Relaxed structures: Fm-3m LiBr(100) on Fm-3m CaS(100)

1 cell of LiBr(100) on 1 of CaS(100), with [01-1] along [011]; the film is strained by +4.5% and +4.5% in the plane and −2.6% along its normal. The learned potential PET-MAD placed the film on the substrate, for up to three pairs of terminations. DFT then relaxed up to 6 Å on each side of the interface, with the rest of the substrate held and the rest of the film rigid, and the same atoms of each slab alone.

The interface (7 Br, 7 Ca, 7 Li and 7 S atoms), relaxed in r2SCAN+rVV10:
28
Lattice="4.0193 0 0 0 4.0193 0 0 0 50.4" pbc="T T F"
S 2.013 2.008 7.333
Ca 0.003 4.017 7.414
Ca 2.012 2.009 10.173
S 0.001 4.019 10.207
Ca 0 0 13.03
S 2.01 2.01 13.03
S 0 0 15.872
Ca 2.01 2.01 15.872
Ca 0 0 18.714
S 2.01 2.01 18.714
S 4.016 0.003 21.539
Ca 2.007 2.013 21.562
Ca 4.014 0.006 24.342
S 2.004 2.016 24.413
Li 2.001 2.014 26.991
Br 4.013 0.014 27.22
Br 2 2.027 29.794
Li 3.925 0.016 29.865
Br 3.999 0.022 32.463
Li 1.99 2.031 32.463
Li 3.999 0.022 35.114
Br 1.99 2.031 35.114
Br 3.999 0.022 37.765
Li 1.99 2.031 37.765
Br 1.988 2.027 40.378
Li 4.016 0.032 40.458
Li 1.994 2.035 42.899
Br 4.002 0.017 43.108

The strained slab of Fm-3m LiBr(100) alone (7 Br and 7 Li atoms), relaxed in r2SCAN+rVV10:
14
Lattice="4.0193 0 0 0 4.0193 0 0 0 30.24" pbc="T T F"
Br 4.014 0.019 7.125
Li 1.793 2.125 7.348
Li 3.942 0.024 9.772
Br 2.007 2.039 9.857
Br 3.998 0.034 12.47
Li 1.988 2.043 12.47
Li 3.998 0.034 15.121
Br 1.988 2.043 15.121
Br 3.998 0.034 17.772
Li 1.988 2.043 17.772
Br 1.986 2.039 20.385
Li 4.014 0.044 20.465
Li 1.993 2.047 22.906
Br 4.001 0.029 23.115
